Relaxed structures from a DFT study of a free-standing (110) film of 8 cation layers cut from monoclinic (P21/c) HfO2; with 1 × (O replaced by 2 Cl) on each face per 38 Å² cell

They can include metastable forms, forms that only their symmetry keeps from distorting, and reference structures, such as a clean host or a free molecule. Many lattices were held, and may come from another functional. Learned potentials proposed many of the starting structures, and made any amorphous part.

A film (4 Cl, 16 Hf and 30 O atoms), relaxed in r2SCAN+rVV10:
50
Lattice="5.2489 0 0 -0.8223 7.2154 0 0 0 31.1" pbc="T T F"
Cl 4.486 4.299 6.989
Cl 1.848 6.413 8.512
O 3.313 2.081 9.128
O 0.58 1.978 9.159
Hf 4.629 3.689 9.267
Hf 4.571 0.466 9.574
O 4.513 5.775 9.795
O 1.111 4.081 10.405
Hf 1.995 2.249 10.697
Hf 0.976 5.99 11.017
O 3.693 3.474 11.117
O 3.269 0.421 11.193
O 0.657 0.582 11.252
O 2.306 5.559 12.64
O -0.291 5.496 12.662
O 1.889 2.675 12.767
Hf 4.545 0.042 12.913
Hf 3.629 3.834 13.087
O 4.493 2.009 13.424
O 1.055 0.309 14.073
Hf 1.095 5.702 14.41
Hf 1.027 2.296 14.575
O 2.87 6.858 14.712
O -0.204 4.063 14.799
O 2.416 4.004 14.884
O 2.323 1.836 16.216
O 4.944 1.776 16.301
O 1.047 6.196 16.388
Hf 3.713 3.543 16.525
Hf 3.645 0.137 16.69
O 3.684 5.53 17.027
O 0.246 3.83 17.677
Hf 1.111 2.005 18.013
Hf 0.195 5.797 18.187
O 2.851 3.164 18.334
O 5.031 0.343 18.438
O 2.434 0.28 18.46
O 4.083 5.257 19.848
O 1.47 5.418 19.907
O 1.047 2.364 19.983
Hf 2.941 7.064 20.083
Hf 2.745 3.591 20.403
O 3.63 1.759 20.694
O 0.227 0.064 21.305
Hf 0.169 5.373 21.526
Hf 0.111 2.15 21.833
O 4.16 3.861 21.942
O 1.427 3.758 21.972
Cl 2.069 6.642 22.588
Cl 0.254 1.54 24.111
